Relaxed structures: C2/m MnPS3(001) on R-3m B6As(0001)

1 cell of MnPS3(001) on 1 of B6As(0001), with [100] along [11-20]; the film is strained by +1.7% and +1.7% in the plane and −1.9% along its normal. The learned potential PET-MAD placed the film on the substrate, for up to three pairs of terminations. DFT then relaxed up to 6 Å on each side of the interface, with the rest of the substrate held and the rest of the film rigid, and the same atoms of each slab alone.

The interface (10 As, 60 B, 6 Mn, 6 P and 18 S atoms), relaxed in r2SCAN+rVV10:
100
Lattice="6.13 0 0 -3.065 5.3088 0 0 0 50.4" pbc="T T F"
B 0 0.933 7.242
B -2.26 4.849 7.237
B 2.264 4.848 7.241
As 3.064 1.768 7.274
B 1.479 0.855 8.132
B 4.652 0.855 8.133
B 3.068 3.601 8.127
B -0.001 1.635 8.79
B -1.648 4.491 8.782
B 1.65 4.491 8.785
As 0.001 3.541 9.275
B 0.955 0.548 9.846
B 5.174 0.55 9.847
B 3.067 4.204 9.842
B 2.111 1.218 10.998
B 4.018 1.218 10.998
B 3.065 2.868 10.996
As 0 3.538 11.66
B 3.065 0.173 12.07
B 1.682 2.568 12.07
B 4.448 2.568 12.07
B 1.682 0.971 12.734
B 4.448 0.971 12.734
B 3.065 3.366 12.734
As 0 0 13.188
B 3.065 0.673 13.811
B 2.116 2.318 13.811
B 4.015 2.318 13.811
B -0.949 2.991 14.953
B 0.949 2.991 14.953
B 0 4.636 14.953
As 0 0 15.576
B 0 1.942 16.03
B -1.383 4.338 16.03
B 1.383 4.338 16.03
B -1.383 2.741 16.694
B 1.383 2.741 16.694
B 0 5.136 16.694
As 3.065 1.77 17.148
B 0 2.443 17.771
B -0.949 4.087 17.771
B 0.95 4.087 17.771
B 0 1.096 18.913
B -2.115 4.761 18.913
B 2.115 4.761 18.913
As 3.065 1.77 19.536
B 1.383 0.798 19.99
B 4.747 0.798 19.99
B 3.065 3.712 19.99
B 0 1.597 20.654
B -1.682 4.51 20.654
B 1.682 4.51 20.654
As 0 3.539 21.109
B 5.174 0.535 21.733
B 0.942 0.56 21.733
B 3.079 4.213 21.733
B 2.087 1.248 22.894
B 4.006 1.183 22.894
B 3.103 2.877 22.894
As 0 3.539 23.518
B 2.981 0.157 23.966
B 4.504 2.502 23.966
B 1.711 2.648 23.967
B 4.45 0.847 24.598
B 1.574 1.031 24.598
B 3.172 3.429 24.598
As -3.065 5.308 25.299
B 2.938 0.781 25.622
B 3.985 2.152 25.622
B 2.274 2.373 25.623
P 0.001 3.537 27.093
S 2.444 0.215 27.362
S 4.72 2.008 27.363
S 2.033 3.082 27.364
Mn -0.001 0.001 28.176
Mn 3.062 1.763 29.387
P 0.002 3.536 29.518
S 0.723 1.724 30.167
S -1.934 3.814 30.158
S 1.206 5.071 30.167
S 3.13 1.838 33.404
S -0.012 3.563 33.412
S -3 5.288 33.404
P -2.006 3.563 33.914
Mn 4.127 0.029 34.991
Mn 1.061 1.789 34.991
P -2.001 3.563 36.068
S -1.007 1.838 36.578
S 2.135 3.563 36.57
S -1.007 5.288 36.578
S 1.109 1.838 39.779
S -2.033 3.563 39.787
S 1.109 5.288 39.779
P 2.102 3.563 40.289
Mn 2.105 0.029 41.366
Mn -0.96 1.789 41.366
P 2.108 3.563 42.442
S 0.113 3.563 42.944
S 3.101 1.838 42.952
S -3.029 5.288 42.952

The strained slab of C2/m MnPS3(001) alone (6 Mn, 6 P and 18 S atoms), relaxed in r2SCAN+rVV10:
30
Lattice="6.13 0 0 -3.065 5.3088 0 0 0 30.24" pbc="T T F"
S -0.985 1.83 7.137
S 1.975 3.537 7.139
S -0.985 5.245 7.137
P 0.002 3.538 7.646
Mn 0 0.003 8.736
Mn 3.065 1.764 8.736
P 0.005 3.537 9.835
S 0.989 1.826 10.338
S -1.975 3.537 10.326
S 0.989 5.248 10.338
S 3.114 1.812 13.533
S -0.028 3.537 13.541
S -3.016 5.262 13.533
P -2.022 3.537 14.043
Mn 4.11 0.003 15.12
Mn 1.045 1.763 15.12
P -2.017 3.537 16.197
S -1.023 1.812 16.707
S 2.119 3.537 16.699
S -1.023 5.262 16.707
S 1.093 1.812 19.908
S 4.081 3.537 19.916
S 1.093 5.262 19.908
P 2.086 3.537 20.418
Mn 2.089 0.003 21.495
Mn -0.976 1.763 21.495
P 2.092 3.537 22.571
S 3.085 1.812 23.081
S 0.097 3.537 23.073
S 3.085 5.262 23.081
